Relaxed point defects in LaYO3 (Ibca)

Each is one defect in a periodic cell, named by the atoms that it adds and removes. Nearby atoms may have rearranged, and its site needn't be the most stable one. Unless it was free, the lattice is the bulk crystal's, which may come from another functional.

One O vacancy (La16O47Y16), relaxed in HSE06:
79
Lattice="-10.9503 0 0 -10.9503 -10.9679 0 -10.9503 0 10.99" pbc="T T T"
La -19.153 -8.501 0.022
La -13.692 -7.927 0.008
La -10.944 -5.488 0.021
La -2.748 -2.466 0.005
La -11.024 -0.004 0.077
O -14.881 -9.588 1.19
O -17.967 -6.872 1.202
O -12.486 -4.105 1.205
O -9.44 -1.386 1.216
O -20.825 -9.406 1.47
O -12.028 -7.044 1.485
O -6.554 -3.924 1.468
O -4.406 -1.557 1.472
O -17.858 -9.826 1.646
O -14.996 -6.623 1.653
O -9.516 -4.346 1.658
O -12.395 -1.155 1.67
Y -16.427 -8.229 2.445
Y -10.95 -2.745 2.456
Y -18.814 -5.488 2.754
Y -13.341 -5.483 2.755
Y -8.565 -0.001 2.751
Y -3.091 -0.001 2.756
Y -21.899 -8.223 3.067
Y -16.423 -2.749 3.051
O -6.905 -1.144 3.835
O -23.327 -9.833 3.853
O -20.464 -6.62 3.855
O -14.991 -4.35 3.856
O -15.351 -9.424 4.006
O -17.499 -7.054 4.029
O -12.033 -3.922 4.024
O -9.881 -1.549 4.035
O -20.358 -9.578 4.29
O -12.484 -6.864 4.302
O -17.957 -4.111 4.288
O -14.881 -1.393 4.292
La -21.866 -10.941 5.542
La -24.651 -8.514 5.482
La -19.17 -7.946 5.524
La -16.427 -5.49 5.498
La -10.944 -5.463 5.487
La -13.679 -3.025 5.505
La -8.21 -2.467 5.479
La -16.411 -0.01 5.484
O -17.923 -9.602 6.678
O -14.898 -6.875 6.701
O -20.356 -4.1 6.703
O -12.463 -1.373 6.714
O -17.476 -1.58 6.948
O -23.017 -9.375 6.959
O -20.844 -6.998 6.962
O -15.34 -3.936 6.967
O -25.943 -9.84 7.148
O -17.863 -6.629 7.147
O -9.471 -1.176 7.128
O -12.379 -4.336 7.151
Y -16.431 -8.239 7.938
Y -10.935 -2.732 7.955
Y -19.518 -5.489 8.249
Y -14.047 -5.476 8.237
Y -18.759 -0.06 8.192
Y -24.275 -10.958 8.252
Y -21.98 -8.14 8.481
Y -16.416 -2.754 8.555
O -17.862 -4.357 9.349
O -14.98 -1.135 9.347
O -23.358 -6.583 9.361
O -28.497 -9.426 9.514
O -26.314 -7.052 9.525
O -20.823 -3.941 9.528
O -12.028 -1.556 9.549
O -23.39 -9.562 9.784
O -20.385 -6.905 9.789
O -14.901 -4.1 9.79
O -17.917 -1.414 9.768
La -16.433 -5.482 10.989
La -19.171 -3.013 10.986
La -16.426 -0.002 10.985
